Relaxed point defects in Mg6Sb2Te3 (Imm2)

Each is one defect in a periodic cell, named by the atoms that it adds and removes. Nearby atoms may have rearranged, and its site needn't be the most stable one. Unless it was free, the lattice is the bulk crystal's, which may come from another functional.

Mg in place of one Sb atom (Mg31Sb9Te15, charge +3), relaxed in r2SCAN+rVV10:
55
Lattice="0 9.2004 -6.6453 11.4642 2.3001 -3.3227 0 -4.6002 -13.2906" pbc="T T T"
Mg 10.874 6.983 -19.772
Mg 0.396 4.514 -19.45
Te 6.51 4.574 -18.375
Mg 3.723 4.561 -17.282
Mg 9.024 4.584 -17.008
Mg 4.585 0.03 -16.707
Mg 8.873 0.031 -16.661
Mg 11.404 2.279 -16.529
Mg 11.405 6.908 -16.476
Mg 6.577 4.607 -15.307
Sb 9.152 -2.288 -15.158
Sb 8.954 2.428 -15.159
Te 4.49 2.476 -15.208
Te 4.493 6.698 -15.23
Te 4.658 -2.279 -15.091
Sb 8.938 6.752 -15.148
Te 0.082 2.309 -15.024
Te 0.036 -2.368 -14.843
Mg 6.894 -2.344 -13.413
Mg 6.766 2.104 -13.368
Mg 11.247 2.394 -13.449
Mg 11.236 6.869 -13.412
Mg 6.739 7.103 -13.359
Mg 2.567 -2.261 -13.309
Mg 2.527 6.881 -13.181
Mg 2.57 2.313 -13.092
Te 6.723 4.59 -11.99
Te 6.73 -0.094 -11.762
Te 6.811 9.306 -11.767
Sb 2.181 -0.086 -11.625
Te 11.411 0.028 -11.594
Sb 2.152 4.62 -11.585
Te 11.385 4.624 -11.614
Te 11.455 9.229 -11.568
Mg 4.549 4.574 -10.135
Mg 4.549 9.265 -10.119
Mg 4.509 -0.04 -10.036
Mg 8.798 4.574 -10.004
Mg 8.79 0.017 -9.88
Mg 8.904 9.131 -9.926
Mg 11.409 2.369 -9.838
Mg 11.415 6.899 -9.843
Te 4.718 6.924 -8.58
Te 4.6 2.29 -8.504
Sb 9.108 2.309 -8.369
Sb 9.106 6.832 -8.356
Mg 2.59 6.699 -6.911
Mg 11.419 2.286 -6.771
Mg 6.817 2.357 -6.797
Mg 11.43 6.747 -6.803
Mg 6.829 6.869 -6.748
Mg 2.583 2.364 -6.588
Sb 2.267 0.038 -5.065
Te 6.763 4.606 -5.144
Sb 2.288 4.717 -5.023

Mg in place of one Sb atom (Mg31Sb9Te15, charge -1), relaxed in r2SCAN+rVV10:
55
Lattice="0 9.2004 -6.6453 11.4642 2.3001 -3.3227 0 -4.6002 -13.2906" pbc="T T T"
Mg 11.116 6.842 -20.013
Mg 0.13 4.613 -19.617
Te 7.006 4.646 -18.388
Mg 2.166 3.529 -17.546
Mg 4.678 4.757 -16.781
Mg 4.497 0.015 -16.582
Mg 8.818 0.094 -16.642
Mg 8.996 4.482 -16.448
Sb 8.974 -2.203 -15.121
Te 4.456 -2.327 -14.977
Te 4.66 2.348 -15.032
Sb 9.181 6.874 -15.048
Te 4.686 6.929 -14.949
Sb 9.245 2.237 -14.849
Te 0.047 2.137 -14.746
Mg 6.796 -2.258 -13.405
Mg 6.959 6.921 -13.353
Mg 11.455 6.853 -13.437
Mg 6.907 2.255 -13.337
Mg 0.062 4.532 -13.183
Mg 0.055 -0.252 -13.116
Mg 2.64 2.009 -13.099
Mg 2.595 6.885 -13.111
Mg 2.989 -3.353 -12.63
Te 6.879 4.598 -11.77
Te 6.832 9.261 -11.812
Sb 2.407 -0.513 -11.698
Te 6.76 -0.007 -11.689
Sb 2.34 4.452 -11.656
Te 11.294 9.16 -11.747
Mg 0.18 -0.062 -10.057
Mg 4.644 4.606 -10.088
Mg 4.642 9.312 -10.082
Mg 4.536 -0.002 -9.943
Mg 8.905 -0.002 -9.914
Mg 8.922 4.625 -9.885
Mg 11.429 7.063 -9.864
Mg 8.849 9.242 -9.911
Mg 11.45 2.312 -9.823
Te 4.754 6.953 -8.576
Sb 9.134 2.304 -8.358
Te 4.601 2.364 -8.393
Sb 9.147 6.938 -8.347
Te 0.017 -2.314 -8.198
Te 0.053 2.333 -8.22
Mg 2.458 7.419 -7.111
Mg 11.462 6.925 -6.758
Mg 6.873 2.382 -6.729
Mg 11.434 2.365 -6.737
Mg 6.856 6.964 -6.704
Mg 2.564 2.544 -6.486
Te 6.661 4.662 -5.105
Sb 2.309 5.131 -5.08
Sb 2.301 0.128 -5.007
Te 11.215 4.61 -5.032

Mg in place of one Sb atom (Mg31Sb9Te15, charge -3), relaxed in r2SCAN+rVV10:
55
Lattice="0 9.2004 -6.6453 11.4642 2.3001 -3.3227 0 -4.6002 -13.2906" pbc="T T T"
Mg 10.968 5.198 -20.705
Mg 2.342 3.069 -19.033
Te 6.889 4.549 -18.38
Mg 4.422 4.586 -16.895
Mg 1.394 5.183 -16.918
Mg 9.037 4.372 -16.584
Mg 4.569 -0.039 -16.531
Mg 8.712 0.031 -16.514
Sb 9.277 6.866 -15.348
Sb 8.864 -2.382 -15.192
Te 4.791 2.334 -15.069
Te 4.718 6.846 -15.074
Te 4.459 -2.355 -14.916
Sb 9.319 2.235 -14.854
Te 0.073 1.734 -14.686
Mg 0.172 4.489 -13.742
Mg 7.063 6.872 -13.583
Mg 6.821 -2.339 -13.356
Mg 2.663 2.156 -13.264
Mg 7.003 2.302 -13.314
Mg 2.577 7.023 -13.249
Mg 0.055 -4.233 -12.816
Mg 0.232 -1.035 -12.828
Mg 2.806 -2.925 -12.597
Sb 2.328 4.586 -11.871
Te 6.695 9.16 -11.945
Te 6.917 4.702 -11.755
Te 11.313 9.158 -11.833
Sb 2.557 -0.105 -11.663
Te 6.862 -0.01 -11.745
Mg 0.003 4.725 -10.349
Mg 8.869 9.262 -10.248
Mg 0.256 0.269 -10.074
Mg 4.561 4.773 -10.128
Mg 9.031 0.11 -10.014
Mg 4.607 9.203 -9.976
Mg 4.705 -0.016 -9.946
Mg 9.012 4.792 -9.892
Te 4.665 2.416 -8.511
Sb 9.129 2.402 -8.415
Te 0.073 2.532 -8.257
Te 4.467 6.957 -8.326
Sb 9.28 7.155 -8.347
Te 0.09 -1.96 -8.237
Mg 6.874 2.384 -6.75
Mg 6.835 6.951 -6.831
Mg 0.037 0.225 -6.513
Mg 2.678 2.48 -6.548
Mg 0.175 4.959 -6.545
Te 10.936 4.474 -5.182
Te 6.681 4.661 -5.124
Sb 2.356 0.142 -5.02
Sb 2.438 4.799 -5.016
Mg 0.005 -0.05 -3.458
Mg 0.167 4.328 -3.435

Mg in place of one Sb atom (Mg31Sb9Te15, charge +2, atomic moments summing to 0.3 μB), relaxed in r2SCAN+rVV10:
55
Lattice="0 9.2004 -6.6453 11.4642 2.3001 -3.3227 0 -4.6002 -13.2906" pbc="T T T"
Te 6.433 4.554 -18.315
Mg 9.012 4.569 -17.095
Mg 0.644 4.768 -16.98
Mg 3.765 4.602 -16.806
Mg 4.492 -0.002 -16.699
Mg 11.414 2.277 -16.566
Mg 11.394 6.874 -16.634
Mg 8.824 -0.063 -16.495
Sb 8.963 2.443 -15.159
Mg 6.685 4.61 -15.223
Sb 8.955 6.726 -15.197
Te 4.592 2.378 -15.068
Te 4.584 -2.307 -15.033
Te 0.1 2.257 -15.03
Te 4.637 6.794 -15.043
Sb 9.41 -2.243 -14.781
Mg 11.259 2.34 -13.459
Mg 11.254 6.778 -13.52
Mg 6.88 -2.379 -13.392
Mg 2.402 -2.58 -13.29
Mg 6.847 2.105 -13.286
Mg 6.901 7.135 -13.254
Mg 2.492 6.895 -13.182
Mg 2.548 2.153 -13.092
Te 6.729 4.611 -11.926
Te 6.695 -0.121 -11.741
Sb 2.151 4.541 -11.688
Te 11.301 9.16 -11.738
Te 6.825 9.368 -11.692
Sb 2.171 -0.288 -11.637
Te 11.408 0.016 -11.64
Te 11.377 4.624 -11.624
Mg 4.476 4.629 -10.113
Mg 4.533 9.248 -10.076
Mg 4.474 -0.043 -10.016
Mg 8.807 4.589 -9.986
Mg 11.425 11.442 -10
Mg 8.814 -0.024 -9.95
Mg 11.436 2.304 -9.91
Mg 11.341 6.948 -9.894
Mg 8.87 9.304 -9.787
Te 4.581 2.318 -8.505
Te 4.578 6.936 -8.481
Sb 9.095 2.282 -8.436
Sb 9.013 6.889 -8.386
Mg 11.415 2.307 -6.868
Mg 11.355 6.87 -6.855
Mg 6.824 2.364 -6.801
Mg 2.384 7.065 -6.799
Mg 6.753 6.837 -6.698
Mg 2.545 2.452 -6.596
Sb 2.288 0.088 -5.091
Te 6.747 4.564 -5.067
Sb 2.226 4.846 -5.081
Te 11.349 4.591 -5.017

Mg in place of one Sb atom (Mg31Sb9Te15, charge -2, atomic moments summing to 0.2 μB), relaxed in r2SCAN+rVV10:
55
Lattice="0 9.2004 -6.6453 11.4642 2.3001 -3.3227 0 -4.6002 -13.2906" pbc="T T T"
Mg 10.994 5.125 -20.877
Te 6.918 4.603 -18.388
Mg 1.586 4.919 -17.019
Mg 4.504 4.574 -16.867
Mg 4.575 0.004 -16.581
Mg 8.731 0.056 -16.579
Mg 8.995 4.479 -16.521
Sb 8.98 -2.278 -15.151
Sb 9.219 6.907 -15.154
Te 4.717 6.864 -15.072
Te 4.543 -2.314 -14.989
Te 4.771 2.325 -15.031
Sb 9.25 2.256 -14.888
Te 0.065 1.985 -14.757
Mg 6.976 6.892 -13.46
Mg 6.869 -2.29 -13.383
Mg 0.078 4.54 -13.394
Mg 6.966 2.336 -13.284
Mg 2.682 2.115 -13.181
Mg 2.598 6.934 -13.244
Mg 0.093 -0.392 -13.131
Mg 0.123 -4.285 -12.926
Mg 2.852 -3.001 -12.773
Te 6.697 9.206 -11.886
Sb 2.345 4.538 -11.769
Te 11.352 9.208 -11.751
Sb 2.448 -0.279 -11.707
Te 6.836 0.011 -11.729
Te 6.885 4.701 -11.684
Mg 0.017 4.701 -10.212
Mg 8.864 9.341 -10.198
Mg 0.175 0.05 -10.086
Mg 4.629 -0.017 -9.988
Mg 8.979 0.077 -9.963
Mg 4.562 4.763 -10.028
Mg 4.586 9.217 -9.984
Mg 9.036 4.763 -9.885
Te 4.633 2.376 -8.494
Sb 9.161 2.394 -8.388
Sb 9.281 7.17 -8.352
Te 0.071 -2.203 -8.278
Te 0.064 2.41 -8.271
Te 4.479 6.992 -8.292
Mg 6.864 2.365 -6.775
Mg 6.854 6.98 -6.805
Mg 0.144 4.846 -6.595
Mg 0.035 0.056 -6.55
Mg 2.642 2.445 -6.532
Mg 2.433 7.647 -5.987
Te 6.689 4.667 -5.167
Te 11.049 4.553 -5.111
Sb 2.345 0.08 -5.044
Sb 2.406 4.832 -5.047
Mg 0.027 -0.017 -3.456
Mg 0.158 4.376 -3.453

Te in place of one Sb atom (Mg60Sb19Te31, charge +1), relaxed in r2SCAN+rVV10:
110
Lattice="11.4642 -2.3001 -9.968 0 -9.2004 13.2906 -11.4642 -6.9003 -9.968" pbc="T T T"
Mg -0.086 -9.199 -16.691
Te 4.618 -6.89 -15.073
Te 0.011 -11.482 -14.923
Te 0.011 -6.918 -14.924
Mg -0.006 -13.808 -13.152
Mg -2.585 -11.498 -13.205
Mg -2.584 -6.906 -13.206
Mg 2.567 -6.902 -13.187
Mg -0.004 -9.2 -13.133
Te -6.81 -9.185 -11.762
Te 6.811 -4.598 -11.75
Sb -2.316 -9.201 -11.651
Sb 2.304 -9.201 -11.643
Mg -0.006 -13.772 -10.093
Mg -0.008 -9.195 -10.078
Mg -4.594 -9.219 -10.036
Mg 4.593 -9.201 -10.028
Mg 4.587 -4.604 -10.032
Mg 8.863 -4.623 -9.882
Mg 11.356 -2.3 -9.889
Te -4.654 -11.507 -8.429
Te 4.637 -11.505 -8.425
Te -9.176 -6.902 -8.378
Te -4.673 -6.905 -8.439
Te 4.628 -6.901 -8.424
Te 0.025 -16.113 -8.252
Te -0.011 -11.5 -8.259
Te -0.019 -6.899 -8.262
Sb 9.134 -2.297 -8.336
Mg -6.868 -11.52 -6.716
Mg 6.846 -6.909 -6.709
Mg 6.836 -2.306 -6.688
Mg -2.602 -16.076 -6.562
Mg -2.588 -11.491 -6.568
Mg 2.567 -11.511 -6.573
Mg -6.774 -6.905 -6.629
Mg -2.581 -6.899 -6.571
Mg 2.562 -6.908 -6.563
Mg -0.025 -13.781 -6.497
Mg -0.009 -9.197 -6.502
Mg -0.009 -4.599 -6.508
Te -6.83 -13.804 -5.103
Te -6.849 -9.217 -5.103
Te 6.811 -9.204 -5.102
Te 6.818 -4.607 -5.099
Sb -2.327 -13.79 -5.007
Sb 2.294 -13.828 -5.002
Sb -2.323 -9.194 -5.014
Sb 2.3 -9.217 -5.012
Sb -2.322 -4.6 -5.011
Sb 2.302 -4.6 -5.013
Mg -0.006 -4.63 -3.451
Mg -4.613 -13.796 -3.389
Mg -0.023 -13.792 -3.434
Mg 4.599 -13.786 -3.398
Mg -4.598 -9.199 -3.386
Mg -0.01 -9.203 -3.444
Mg 4.587 -9.201 -3.394
Mg -4.599 -4.601 -3.385
Mg 4.586 -4.612 -3.399
Mg -8.901 -9.199 -3.219
Mg 8.88 -9.2 -3.249
Te -4.64 -16.099 -1.785
Te -4.654 -11.499 -1.783
Te 4.63 -11.5 -1.782
Te -4.657 -6.899 -1.784
Te 4.637 -6.899 -1.783
Sb -9.163 -11.509 -1.686
Sb 9.152 -6.901 -1.69
Te -0.009 -11.502 -1.621
Te -0.01 -6.901 -1.615
Te 0.026 -2.29 -1.603
Mg -6.877 -16.102 -0.106
Mg -6.873 -11.49 -0.075
Mg 6.858 -11.5 -0.075
Mg 6.859 -6.904 -0.073
Mg 2.571 -2.381 -0.004
Mg -0.002 -13.792 0.141
Mg -2.584 -11.501 0.076
Mg 2.565 -11.491 0.079
Mg -0.012 -9.203 0.144
Mg -2.592 -6.912 0.079
Mg 2.567 -6.891 0.071
Mg -0.025 -4.623 0.149
Te -6.811 -13.818 1.528
Te 6.814 -9.203 1.539
Sb -2.312 -13.805 1.628
Sb 2.304 -13.792 1.634
Sb -2.32 -9.207 1.636
Sb 2.301 -9.185 1.632
Sb -2.328 -4.61 1.639
Sb 2.295 -4.576 1.645
Mg -0.005 -13.801 3.206
Mg -0.009 -9.203 3.202
Mg -0.025 -4.606 3.21
Mg -4.589 -13.791 3.251
Mg -8.894 -13.722 3.316
Mg -4.603 -9.198 3.253
Mg 4.584 -9.202 3.252
Te -4.648 -11.501 4.859
Te 4.645 -11.501 4.863
Te -0.008 -11.502 5.024
Te -0.008 -6.895 5.022
Mg -2.58 -11.502 6.721
Mg 2.565 -11.504 6.716
Mg 2.561 -6.903 6.716
Mg -0.013 -9.202 6.773
Sb -2.32 -9.2 8.274
Sb 2.298 -9.202 8.269
Mg -0.009 -9.204 9.825

One interstitial Mg atom (Mg61Sb20Te30, charge +2), relaxed in r2SCAN+rVV10:
111
Lattice="11.4642 -2.3001 -9.968 0 -9.2004 13.2906 -11.4642 -6.9003 -9.968" pbc="T T T"
Mg 0.171 -9.016 -16.734
Te 4.657 -6.902 -15.061
Te -0.006 -11.512 -14.986
Te 0.013 -6.878 -14.872
Mg -2.552 -6.866 -13.183
Mg 2.605 -6.88 -13.196
Mg 0.023 -13.802 -13.133
Mg -2.616 -11.505 -13.053
Mg 0.016 -9.208 -13.142
Te -6.757 -9.213 -11.759
Te 6.812 -4.607 -11.765
Sb 2.318 -9.183 -11.651
Sb -2.286 -9.167 -11.638
Mg 0.021 -13.803 -10.055
Mg 0.025 -9.223 -10.061
Mg -4.562 -9.208 -9.998
Mg 4.608 -9.237 -10.033
Mg 4.604 -4.603 -10.04
Mg 8.941 -4.607 -10.044
Mg -11.353 -6.945 -9.841
Te 4.615 -6.916 -8.451
Te -4.614 -11.514 -8.412
Te 4.66 -11.509 -8.411
Sb -9.057 -6.912 -8.363
Te -4.612 -6.908 -8.414
Te 0.02 -11.519 -8.25
Te 0.018 -6.921 -8.256
Sb 9.202 -2.302 -8.314
Te -0.003 -16.128 -8.219
Mg -6.81 -11.511 -6.677
Mg 6.766 -7.064 -6.734
Mg -6.804 -6.899 -6.68
Mg 9.193 -4.609 -6.748
Mg 6.781 -2.153 -6.729
Mg -2.553 -16.045 -6.612
Mg -2.547 -11.527 -6.553
Mg -2.546 -6.925 -6.558
Mg 2.564 -6.929 -6.564
Mg 0.035 -13.796 -6.474
Mg 2.596 -11.51 -6.547
Mg 0.022 -9.22 -6.493
Mg 0.016 -4.619 -6.513
Te 6.868 -4.61 -5.161
Te -6.8 -13.805 -5.082
Te 6.841 -9.257 -5.069
Te -6.783 -9.204 -5.089
Sb -2.281 -13.832 -4.982
Sb 2.335 -13.805 -4.985
Sb -2.286 -9.225 -5.005
Sb 2.325 -9.209 -4.992
Sb -2.279 -4.625 -5.003
Sb 2.343 -4.612 -5.027
Mg 0.03 -4.646 -3.456
Mg -4.576 -13.764 -3.381
Mg 0.032 -13.772 -3.417
Mg 4.623 -13.807 -3.378
Mg -4.546 -9.202 -3.382
Mg 0.012 -9.213 -3.434
Mg 4.596 -9.232 -3.378
Mg -4.574 -4.611 -3.414
Mg 4.534 -4.621 -3.336
Mg 8.911 -9.238 -3.217
Mg -8.681 -9.21 -3.089
Te -4.622 -11.483 -1.763
Te 4.656 -11.513 -1.768
Te -4.638 -6.89 -1.777
Te 4.7 -6.922 -1.786
Te -4.621 -16.054 -1.748
Sb -9.142 -11.531 -1.663
Sb 9.179 -6.944 -1.665
Te 0.014 -11.487 -1.601
Te -0.005 -6.888 -1.585
Te 0.021 -2.318 -1.621
Mg 6.879 -11.501 -0.083
Mg -6.858 -16.088 -0.046
Mg -6.835 -11.504 -0.048
Mg -2.564 -6.974 0.03
Mg 6.896 -6.91 -0.036
Mg -2.557 -11.478 0.094
Mg 2.596 -11.502 0.09
Mg 2.618 -6.931 0.063
Mg 0.1 -4.593 0.128
Mg 2.649 -2.324 0.07
Mg 0.018 -13.757 0.172
Mg 0.027 -9.213 0.164
Te -6.792 -13.798 1.551
Sb 2.337 -9.202 1.64
Te 6.833 -9.224 1.554
Sb 2.396 -4.623 1.615
Sb -2.29 -13.774 1.656
Sb 2.326 -13.795 1.653
Sb -2.278 -9.176 1.672
Sb -2.277 -4.614 1.652
Mg 0.02 -13.819 3.224
Mg 0.043 -9.227 3.225
Mg 0.148 -4.799 3.204
Mg -4.575 -13.807 3.275
Mg -4.585 -9.245 3.264
Mg 4.606 -9.176 3.255
Mg -8.846 -13.78 3.41
Te 4.628 -11.495 4.845
Te -4.621 -11.517 4.884
Te 0.018 -11.514 5.038
Te 0.016 -6.93 5.07
Mg -2.557 -11.523 6.738
Mg 2.573 -11.502 6.726
Mg 2.607 -6.924 6.748
Mg 0.021 -9.248 6.813
Sb -2.284 -9.228 8.303
Sb 2.333 -9.217 8.299
Mg 0.023 -9.181 9.855

Sb in place of one Te atom (Mg60Sb21Te29, charge -1), relaxed in r2SCAN+rVV10:
110
Lattice="11.4642 -2.3001 -9.968 0 -9.2004 13.2906 -11.4642 -6.9003 -9.968" pbc="T T T"
Mg 0.001 -9.204 -19.779
Mg 0.003 -9.082 -16.694
Te 4.657 -6.899 -15.067
Te -0.002 -11.511 -14.919
Sb -0.002 -6.9 -14.917
Mg -2.468 -6.901 -13.304
Mg 2.466 -6.9 -13.307
Mg 0 -13.782 -13.167
Mg -2.55 -11.478 -13.216
Mg -0.001 -9.116 -13.199
Te -6.821 -9.204 -11.756
Te 6.82 -4.599 -11.752
Sb -2.315 -9.19 -11.66
Sb 2.316 -9.186 -11.66
Mg -0.002 -13.806 -10.093
Mg 0.001 -9.217 -10.118
Mg -4.582 -9.196 -10.049
Mg 4.582 -9.201 -10.049
Mg 4.58 -4.599 -10.048
Mg 8.888 -4.597 -9.893
Te -4.657 -11.498 -8.432
Te 4.651 -11.499 -8.429
Te -4.651 -6.898 -8.427
Te 4.65 -6.899 -8.426
Te -0.006 -16.101 -8.262
Te -0.004 -11.505 -8.267
Sb -9.149 -6.91 -8.345
Te 0 -6.901 -8.27
Sb 9.153 -2.307 -8.344
Mg -6.874 -11.498 -6.714
Mg -6.874 -6.89 -6.713
Mg 6.871 -6.897 -6.715
Mg 6.878 -2.289 -6.713
Mg -2.585 -16.103 -6.565
Mg -2.58 -11.503 -6.577
Mg 2.572 -11.507 -6.577
Mg -2.573 -6.9 -6.577
Mg 2.569 -6.902 -6.577
Mg -0.006 -13.795 -6.491
Mg -0.002 -9.201 -6.516
Mg -0.002 -4.603 -6.517
Te -6.826 -13.803 -5.111
Te -6.829 -9.199 -5.103
Te 6.821 -9.201 -5.106
Te 6.828 -4.599 -5.104
Sb -2.324 -13.794 -5.025
Sb 2.307 -13.793 -5.021
Sb -2.311 -9.198 -5.019
Sb 2.309 -9.201 -5.02
Sb -2.309 -4.598 -5.018
Sb 2.309 -4.598 -5.019
Mg -0.01 -13.923 -3.408
Mg -4.595 -13.813 -3.392
Mg 4.584 -13.813 -3.395
Mg -4.599 -9.203 -3.395
Mg -0.001 -9.226 -3.441
Mg 4.592 -9.207 -3.395
Mg -4.6 -4.599 -3.393
Mg -0.001 -4.597 -3.447
Mg 4.599 -4.599 -3.399
Mg -8.916 -9.179 -3.247
Mg 8.896 -9.194 -3.249
Te -4.658 -16.102 -1.778
Te -4.642 -11.503 -1.784
Te 4.634 -11.504 -1.784
Te -4.639 -6.902 -1.783
Te 4.642 -6.902 -1.787
Sb -9.155 -11.496 -1.696
Sb 9.153 -6.894 -1.698
Te -0.002 -11.493 -1.628
Te -0.001 -6.898 -1.626
Te -0.001 -2.3 -1.625
Mg -6.864 -16.099 -0.07
Mg -6.87 -11.501 -0.074
Mg 6.862 -11.504 -0.077
Mg 6.872 -6.898 -0.075
Mg 0 -13.885 0.092
Mg -2.554 -11.528 0.072
Mg 2.548 -11.525 0.074
Mg -0.003 -9.222 0.12
Mg -2.57 -6.907 0.074
Mg 2.568 -6.906 0.074
Mg 0 -4.601 0.134
Mg 2.577 -2.299 0.072
Te -6.824 -13.798 1.539
Te 6.815 -9.203 1.531
Sb -2.313 -13.815 1.633
Sb 2.315 -13.816 1.632
Sb -2.313 -9.21 1.62
Sb 2.308 -9.206 1.623
Sb -2.31 -4.605 1.626
Sb 2.309 -4.603 1.626
Mg -4.582 -13.799 3.241
Mg 0.001 -13.792 3.173
Mg -4.59 -9.204 3.249
Mg -0.004 -9.2 3.189
Mg 4.589 -9.205 3.246
Mg -0.001 -4.576 3.205
Mg -8.886 -13.8 3.406
Te -4.649 -11.499 4.862
Te 4.65 -11.5 4.864
Te -0.002 -11.495 5.025
Te -0.003 -6.902 5.018
Mg -2.575 -11.5 6.715
Mg 2.573 -11.496 6.716
Mg 2.569 -6.895 6.719
Mg 0.001 -9.198 6.779
Sb -2.312 -9.199 8.272
Sb 2.308 -9.196 8.276
Mg -0.002 -9.193 9.848
